Relaxed structures: amorphous In57Ga33Al10 oxide

A learned potential made each cell by melting and quenching, and DFT then relaxed it at 0 K.

A cell of the glass, with its volume free (Al4Ga13In23O60), relaxed in r2SCAN+rVV10:
100
Lattice="10.818 0 0 0 10.818 0 0 0 10.818" pbc="T T T"
In 3.701 2.413 0.03
O 1.622 2.131 0.248
O 3.423 7.9 0.2
O 0.359 8.287 0.231
O 5.615 6.201 0.339
In 1.126 4.192 0.375
Ga 8.803 2.528 0.466
O 7.326 9.214 0.463
Ga 6.509 0.074 0.777
In 9.326 9.113 0.788
O 8.079 4.314 1.037
Ga 6.245 4.585 0.999
O 3.08 4.763 1.028
Ga 9.282 5.736 1.049
O 2.284 10.282 0.98
In 5.716 8.052 1.183
In 0.512 0.722 1.332
O 7.453 1.497 1.479
In 1.936 8.274 1.674
O 4.046 1.435 1.792
O 5.182 10.021 1.765
O 10.025 2.264 1.949
O 8.837 7.294 1.871
O 10.77 4.987 1.96
O 9.742 10.236 2.505
O 5.472 4.231 2.613
Al 3.187 10.781 2.559
Ga 3.673 4.814 2.82
O 1.475 0.372 3.197
Ga 10.182 3.693 3.179
O 6.545 7.917 3.161
O 3.355 8.918 3.183
In 8.494 1.025 3.278
O 0.691 8.255 3.337
In 5.03 2.19 3.437
Al 8.181 7.394 3.52
O 3.104 3.264 3.683
O 8.602 3.066 3.919
In 5.417 9.554 3.972
Ga 0.142 10.075 4.012
O 8.792 5.794 4.132
O 3.605 6.103 4.139
O 3.98 0.365 4.181
O 6.595 0.767 4.215
O 0.364 3.266 4.682
In 2.209 7.684 4.718
O 9.693 0.456 4.924
In 7.485 4.363 5.019
O 8.904 8.209 4.999
O 5.584 3.343 5.138
Ga 2.118 3.101 5.208
O 0.776 6.345 5.582
Ga 9.808 6.604 5.553
O 1.053 9.685 5.634
In 4.519 5.166 5.925
O 5.877 8.953 5.853
In 2.951 10.61 5.933
O 6.419 5.877 5.965
In 9.953 2.227 6.06
In 6.411 1.699 6.214
O 3.329 8.521 6.264
O 2.743 4.386 6.38
O 2.363 1.779 6.526
O 8.103 3.05 6.629
In 7.795 9.071 6.636
O 4.603 0.65 6.941
O 9.027 5.964 7.107
Ga 4.862 8.058 7.287
O 7.168 0.154 7.38
In 1.424 5.528 7.452
O 0.146 3.774 7.559
Ga 7.229 6.2 7.625
In 0.271 9.628 7.557
O 10.254 1.068 7.776
O 5.37 2.852 7.843
Al 3.739 2.048 7.866
O 4.177 6.317 7.902
O 0.833 7.594 8.048
O 6.692 7.849 8.01
O 9.188 9.298 8.196
Ga 5.498 10.767 8.486
In 9.243 4.302 8.642
O 1.658 10.69 8.626
O 4.62 9.171 8.781
In 0.935 2.04 8.878
O 2.776 3.137 8.937
O 7.19 4.88 8.855
In 8.587 0.438 8.963
Al 6.468 3.295 9.107
O 4.006 0.908 9.397
O 8.046 2.536 9.49
O 1.649 5.673 9.691
Ga 0.309 7.073 9.692
O 6.582 0.512 9.841
In 3.012 9.833 9.898
In 3.793 6.064 10.008
O 9.665 6.022 10.075
O 10.308 3.294 10.211
O 5.486 3.473 10.554
O 9.753 0.293 10.724

A cell of the glass, with its volume free (Al4Ga13In23O60), relaxed in r2SCAN+rVV10:
100
Lattice="10.8836 0 0 0 10.8836 0 0 0 10.8836" pbc="T T T"
In 6.303 1.594 0.063
O 0.037 4.041 0.131
O 9.86 8.992 0.209
O 2.736 9.198 0.268
O 4.49 0.844 0.495
Ga 3.992 7.839 0.486
O 9.834 0.782 0.648
Ga 8.539 10.268 0.563
O 3.528 6.195 0.924
O 9.044 5.804 0.953
O 6.318 6.127 1.03
O 1.999 1.052 1.088
O 2.86 3.845 1.408
O 0.763 6.175 1.403
In 0.613 10.471 1.624
In 10.053 7.482 1.776
O 6.205 2.775 1.871
O 9.111 3.368 1.904
In 7.411 4.546 1.866
In 3.659 10.382 1.879
Ga 10.498 4.722 2.033
O 4.888 8.587 1.954
O 7.882 10.673 2.249
Ga 3.487 5.272 2.508
Ga 6.026 7.239 2.524
In 9.091 1.514 2.641
In 1.884 2.506 2.629
O 10.098 9.335 2.826
O 7.674 7.922 3.01
O 1.994 9.654 3.082
O 4.93 0.469 3.234
O 0.303 1.131 3.173
Al 5.356 2.183 3.293
O 0.467 3.781 3.527
O 10.099 6.198 3.486
O 4.937 6.052 3.556
Al 8.201 9.532 3.639
O 3.714 2.805 3.777
O 7.503 5.05 3.873
O 2.418 5.737 3.917
O 8.835 1.117 4.637
In 0.439 9.273 4.615
O 6.316 2.65 4.709
In 8.495 6.736 4.747
Ga 5.231 10.516 4.823
In 0.598 5.436 4.921
In 3.253 7.301 4.924
O 6.988 10.055 4.87
In 10.84 1.809 5.142
O 9.176 8.812 5.094
O 4.603 8.841 5.21
In 5.95 4.785 5.271
O 1.231 7.587 5.539
Ga 3.52 2.53 5.628
Ga 7.857 2.307 5.767
O 4.394 0.874 6.004
O 9.562 3.23 6.005
O 6.784 6.606 5.955
O 0.131 10.787 5.991
O 1.746 2.392 6.085
O 9.807 6.068 6.332
O 4.374 3.945 6.446
Ga 5.66 7.913 6.533
In 8.339 10.041 6.603
O 4.128 6.883 6.806
O 1.524 5.107 6.852
O 7.271 3.884 7.047
O 7.498 1.034 7.102
Ga 9.009 4.633 7.162
O 6.714 9.001 7.566
In 5.525 1.032 7.716
In 0.887 6.975 7.71
In 0.978 3.304 7.855
In 3.646 5.224 8.026
O 1.546 8.919 8.037
In 0.521 10.72 8.03
O 9.56 9.614 8.285
O 10.699 1.688 8.541
O 10.073 4.227 8.62
O 2.363 0.572 8.865
Ga 6.675 3.905 8.893
O 4.987 10.333 8.862
In 3.148 9.518 9.118
O 5.339 2.466 9.164
O 5.379 5.227 9.195
O 2.358 6.436 9.178
O 2.509 3.633 9.283
O 7.876 5.414 9.288
O 10.314 6.939 9.27
Al 6.352 9.259 9.343
Al 9.337 8.36 9.476
O 5.14 7.98 9.905
O 7.648 8.072 9.885
Ga 9.601 5.395 10.069
Ga 6.493 6.513 10.065
In 9.784 2.448 10.21
O 7.753 2.885 10.182
In 3.097 1.897 10.282
O 7.183 10.627 10.284
In 1.92 5.211 10.806

A cell of the glass, with its volume free (Al4Ga13In23O60), relaxed in r2SCAN+rVV10:
100
Lattice="10.7033 0 0 0 10.7033 0 0 0 10.7033" pbc="T T T"
Ga 9.948 2.195 0.019
O 1.731 9.181 0.004
In 4.124 2.394 0.098
Ga 0.115 10.221 0.355
O 9.095 0.576 0.596
In 9.807 5.286 0.646
O 8.842 7.081 0.719
O 8.058 4.01 0.819
O 5.251 9.629 0.773
O 2.504 3.552 1.003
In 1.871 7.372 1.02
In 7.045 0.118 1.084
In 3.292 10.284 1.171
Ga 5.847 7.91 1.409
In 4.035 5.099 1.498
O 10.387 2.854 1.781
O 4.069 7.394 1.764
O 1.408 0.647 1.899
O 10.322 9.265 1.946
O 4.291 1.297 1.981
O 0.664 5.926 2.004
Al 8.998 8.143 2.089
Ga 1.54 2.526 2.219
Ga 6.939 4.567 2.187
O 7.377 8.863 2.175
O 6.419 6.321 2.542
O 7.317 1.527 2.676
O 5.425 3.605 2.71
O 2.25 8.926 2.69
Ga 8.95 2.448 2.954
Ga 0.822 10.064 3.123
Al 5.558 1.665 3.208
O 3.266 5.543 3.368
O 8.27 4.137 3.452
O 9.288 7.163 3.497
Ga 0.198 6.287 3.729
O 2.373 2.696 3.85
In 3.496 7.604 3.854
O 5.428 10.61 4.017
In 7.124 7.311 4.243
O 10.079 2.174 4.384
In 4.152 4.073 4.453
O 1.464 7.107 4.807
O 0.186 10.281 4.796
O 5.159 2.225 4.925
O 0.046 4.891 4.991
Ga 8.898 4.643 5.091
O 5.18 7.416 5.141
O 7.823 9 5.288
O 3.138 9.25 5.338
In 3.91 0.493 5.476
In 1.235 2.966 5.539
Ga 6.585 10.346 5.464
O 7.448 1.235 5.715
O 8.109 6.192 5.671
In 9.523 0.928 5.923
O 5.756 4.412 5.897
In 1.17 8.93 6.011
O 2.741 4.538 6.052
Al 6.577 2.752 6.176
O 8.273 3.522 6.394
Ga 1.445 5.923 6.379
O 2.853 1.808 6.607
Al 8.708 8.526 6.779
In 4.254 8.153 6.888
O 5.311 10.217 6.905
O 10.318 7.849 6.957
O 0.136 2.126 7.127
In 6.86 5.707 7.257
O 8.941 10.237 7.347
O 2.289 7.279 7.372
In 4.166 3.859 7.515
O 0.616 4.931 7.689
O 7.508 7.706 7.783
O 1.512 9.961 7.774
O 5.891 2.701 7.856
In 9.632 3.715 8.039
O 4.871 5.9 7.977
In 1.895 1.191 8.419
O 8.009 4.913 8.812
In 0.858 8.241 8.81
O 4.373 8.521 8.899
O 2.877 3.186 8.998
Ga 8.815 0.102 9.128
O 8.717 2.025 9.154
In 5.291 10.415 9.17
In 1.684 4.797 9.558
Ga 4.643 6.812 9.566
In 6.937 3.303 9.737
In 7.983 7.858 9.746
O 9.83 9.226 9.706
O 7.273 9.889 9.71
O 3.475 0.603 9.852
O 0.534 1.045 10.002
O 10.536 3.851 10.025
O 0.583 6.57 10.101
O 6.077 1.473 10.402
O 3.16 6.092 10.438
O 6.196 7.014 10.52
O 5.217 4.211 10.677

A cell of the glass, with its volume free (Al4Ga14In22O60), relaxed in r2SCAN+rVV10:
100
Lattice="10.7994 0 0 0 10.7994 0 0 0 10.7994" pbc="T T T"
Al 9.921 0.933 0.014
O 8.832 4.166 0.08
In 2.114 1.602 0.195
In 4.597 3.723 0.292
Ga 0.012 8.249 0.398
In 2.656 6.566 0.499
O 4.336 7.954 0.491
O 9.004 7.866 0.726
In 0.16 4.304 0.835
O 8.247 1.035 0.909
O 6.534 3.088 0.861
O 10.27 10.206 1.032
O 0.095 2.113 1.09
Ga 5.804 6.946 1.077
In 8.049 9.725 1.182
O 1.613 8.183 1.339
O 4.409 5.52 1.377
In 3.359 9.437 1.642
Al 7.909 4.148 1.659
O 7.126 5.716 1.802
O 1.809 5.239 1.984
O 2.274 0.531 2.135
O 3.667 3.029 2.127
O 6.764 8.296 2.199
In 6.648 1.488 2.32
O 4.989 0.013 2.371
O 9.606 4.649 2.527
In 0.246 0.645 2.656
Ga 3.641 4.682 2.995
In 8.214 6.956 2.996
O 7.658 3.158 3.161
O 7.656 10.687 3.322
O 4.244 8.317 3.362
In 3.715 1.423 3.466
O 10.081 7.373 3.498
In 0.782 5.888 3.667
In 6.021 9.419 3.879
O 5.323 4.86 4.012
O 9.892 1.733 4.085
Ga 9.303 3.582 4.104
O 5.601 1.897 4.204
O 0.689 10.218 4.269
O 2.612 4.925 4.52
O 1.517 7.58 4.606
Ga 8.776 0.382 4.756
Ga 6.394 3.468 4.805
Ga 3.09 8.299 4.755
Ga 10.714 8.587 4.794
O 2.194 1.773 4.913
O 7.119 7.465 4.887
O 10.69 4.545 5.025
O 9.046 9.429 5.15
O 8.063 4.325 5.374
In 5.492 6.276 5.433
O 3.195 10.074 5.357
Al 1.692 0.195 5.498
In 1.63 3.583 5.827
O 5.998 10.155 5.96
O 4.209 7.756 6.136
O 8.445 1.042 6.458
O 10.475 7.767 6.463
O 5.662 3.53 6.563
In 8.403 7.965 6.564
Ga 4.403 9.723 6.812
In 9.532 4.697 7.029
O 0.851 10.774 6.99
O 0.051 3.068 7.181
Ga 7.138 0.088 7.31
O 2.843 3.56 7.523
O 5.617 6.149 7.521
In 10.23 1.259 7.752
O 3.665 0.291 7.883
In 4.457 2.342 7.927
Al 6.322 4.564 7.869
O 0.705 5.541 7.857
O 2.347 8.165 7.871
O 8.775 6.466 8.007
Ga 0.617 7.382 7.989
O 7.703 9.247 8.037
Ga 3.969 7.155 8.096
O 7.938 3.986 8.251
O 6.201 1.13 8.525
O 4.925 8.775 8.475
Ga 1.983 4.592 8.785
In 1.748 10.014 8.792
O 5.513 3.819 9.227
O 8.958 1.227 9.329
O 3.215 5.945 9.335
Ga 6.588 8.442 9.295
O 0.182 8.624 9.351
O 0.631 0.83 9.662
In 7.486 2.604 9.781
In 4.825 10.752 9.817
In 8.783 6.186 10.101
O 4.022 1.914 10.177
O 6.721 6.842 10.156
O 1.835 3.715 10.397
O 6.508 9.805 10.542
O 2.934 10.297 10.522
O 0.116 6.219 10.67

A cell of the glass, with its volume free (Al4Ga13In23O60), relaxed in r2SCAN+rVV10:
100
Lattice="10.9193 0 0 0 10.9193 0 0 0 10.9193" pbc="T T T"
O 10.776 1.532 0.027
O 1.139 4.747 0.032
Ga 6.408 6.784 0.209
O 3.804 4.601 0.396
Al 2.599 5.856 0.381
Al 1.175 0.504 0.468
Ga 8.156 4.221 0.497
O 6.517 5.028 0.652
O 4.874 7.571 0.793
O 7.887 7.77 0.791
In 2.427 3.09 0.925
O 8.008 0.221 1.023
O 5.696 1.868 1.215
O 10.503 7.241 1.489
In 1.427 8.378 1.46
Ga 7.887 9.43 1.622
O 3.289 9.512 1.667
In 5.234 3.886 1.852
In 0.094 5.106 1.896
O 2.156 6.377 1.994
O 9.096 4.236 2.073
O 1.247 0.524 2.232
Al 4.739 8.629 2.201
O 6.162 9.691 2.292
O 1.062 3.364 2.482
Ga 5.887 0.645 2.556
O 3.684 2.749 2.583
O 9.188 9.353 2.938
Al 0.688 1.869 3.269
O 6.46 4.343 3.497
In 9.638 7.443 3.645
O 1.46 8.646 3.641
In 2.683 10.565 3.627
O 7.22 1.286 3.746
O 9.939 1.873 3.716
In 8.229 3.19 3.658
O 4.472 7.77 3.687
O 0.194 5.917 3.843
O 4.64 0.326 3.898
In 2.554 6.697 4.047
In 9.214 0.044 4.204
O 3.929 5.163 4.304
In 5.798 6.162 4.345
O 7.62 7.339 4.275
In 3.314 3.17 4.544
O 1.853 1.539 4.589
O 8.987 4.098 5.322
O 10.909 10.472 5.339
In 6.033 0.848 5.552
Ga 0.925 8.823 5.613
O 1.698 4.025 5.707
In 10.822 5.067 5.705
O 10.333 7.62 5.665
O 2.536 10.064 5.769
In 7.206 8.67 5.856
O 8.07 10.707 5.898
O 4.678 2.419 5.961
O 2.26 7.403 6.063
O 5.602 7.197 6.195
In 1.295 0.719 6.528
O 5.66 9.944 6.539
In 3.969 8.78 6.578
O 7.229 2.231 6.838
Ga 8.337 4.013 7.062
O 9.581 5.59 7.344
Ga 2.48 3.893 7.386
In 8.905 1.078 7.491
Ga 5.512 3.118 7.497
Ga 9.867 7.459 7.534
O 8.319 8.424 7.568
O 6.721 4.581 7.704
O 0.59 8.724 7.696
O 2.268 2.086 7.8
O 4.153 4.47 7.812
O 9.649 3.066 8.031
In 5.408 6.166 7.993
O 10.789 0.378 8.123
O 1.374 5.123 8.141
In 1.838 7.134 8.384
O 3.9 7.638 8.374
O 3.144 10.254 8.701
O 5.003 1.929 8.901
Ga 3.321 1.119 9.004
O 8.063 0.379 9.244
In 10.555 4.674 9.184
Ga 0.015 9.765 9.164
O 10.695 6.961 9.252
In 7.434 9.198 9.268
O 6.542 7.222 9.367
O 9.415 9.103 10.074
In 3.95 8.943 10.155
O 5.761 10.022 10.185
In 6.32 1.161 10.314
O 9.143 5.45 10.508
O 2.373 7.399 10.477
O 7.963 2.645 10.553
O 2.593 1.364 10.731
Ga 9.064 1.152 10.765
Ga 9.579 7.315 10.769
O 1.019 9.798 10.77

A cell of the glass, with its volume free (Al4Ga13In23O60), relaxed in r2SCAN+rVV10:
100
Lattice="10.7698 0 0 0 10.7698 0 0 0 10.7698" pbc="T T T"
Ga 10.068 9.342 0.045
Ga 8.478 3.243 0.084
O 4.546 9.125 0.188
O 0.829 10.271 0.153
Ga 3.515 2.742 0.627
Al 3.767 7.583 0.584
O 9.593 4.752 0.746
O 8.547 10.291 0.654
O 0.773 6.439 0.769
Ga 9.514 6.652 0.817
O 7.648 6.809 0.834
Ga 0.836 4.463 1.068
O 4.992 6.421 1.14
O 2.852 1.168 1.216
O 2.71 4.288 1.251
O 5.134 3.222 1.393
O 5.756 0.382 1.502
In 0.766 0.958 1.57
O 7.985 2.88 1.83
O 2.734 8.324 1.819
O 0.221 2.851 1.938
O 9.84 8.302 1.907
In 3.829 10.217 1.966
Ga 6.35 2.031 2.115
Al 8.446 9.431 2.255
Ga 6.895 6.638 2.521
In 4.199 4.79 2.592
In 1.182 7.263 2.73
In 9.453 4.011 2.91
O 0.467 5.208 2.997
O 7.122 8.479 2.991
O 6.028 5.261 3.419
O 8.526 5.958 3.357
O 1.111 0.262 3.488
O 8.918 10.574 3.507
O 2.82 5.985 3.813
O 3.889 0.043 3.995
O 6.515 2.048 3.984
O 4.494 8.074 4.133
O 3.469 3.399 4.336
O 1.071 8.286 4.542
Ga 8.102 1.109 4.612
In 2.409 1.473 4.67
O 8.814 3.051 4.732
In 1.489 4.659 4.82
In 6.109 9.124 4.789
In 10.596 10.086 4.912
In 6.837 3.998 4.953
Ga 3.966 6.615 5.097
In 2.938 9.299 5.147
O 0.841 2.763 5.155
In 8.859 6.764 5.216
O 10.642 5.734 5.724
O 7.031 10.734 5.651
O 5.058 5.347 5.833
O 9.496 0.832 5.958
O 7.167 7.849 6.042
Ga 10.085 2.559 6.094
Ga 4.076 3.638 6.143
O 1.498 10.462 6.219
O 9.777 8.458 6.302
O 7.869 5.205 6.381
O 2.989 7.439 6.47
O 4.607 9.63 6.506
In 5.414 0.807 6.556
O 3.511 1.801 6.551
O 5.88 2.984 6.647
In 0.855 7.309 6.674
O 2.641 4.545 6.894
In 6.219 6.36 7.263
O 9.941 3.322 7.754
In 8.302 8.857 7.819
In 9.22 5.254 8.123
In 3.682 8.611 8.256
Ga 3.213 1.479 8.432
O 1.326 1.702 8.393
O 0.456 5.961 8.371
O 1.43 8.412 8.416
In 0.965 10.434 8.395
O 7.937 6.873 8.539
O 5.169 1.177 8.611
O 5.471 7.724 8.708
O 5.163 5.041 8.803
In 6.032 3.112 8.904
O 9.727 10.223 8.941
O 7.286 10.261 8.928
O 3.045 10.478 8.925
In 2.814 4.868 8.954
Al 0.181 2.76 9.112
O 7.706 4.367 9.54
O 3.674 2.966 9.552
Ga 0.97 7.117 9.748
Al 8.515 0.553 9.83
O 2.918 6.833 9.916
O 1.096 3.955 9.988
O 9.923 7.702 10.032
O 9.737 1.958 10.137
In 6.324 6.295 10.131
O 7.211 1.798 10.182
In 5.724 10.646 10.201
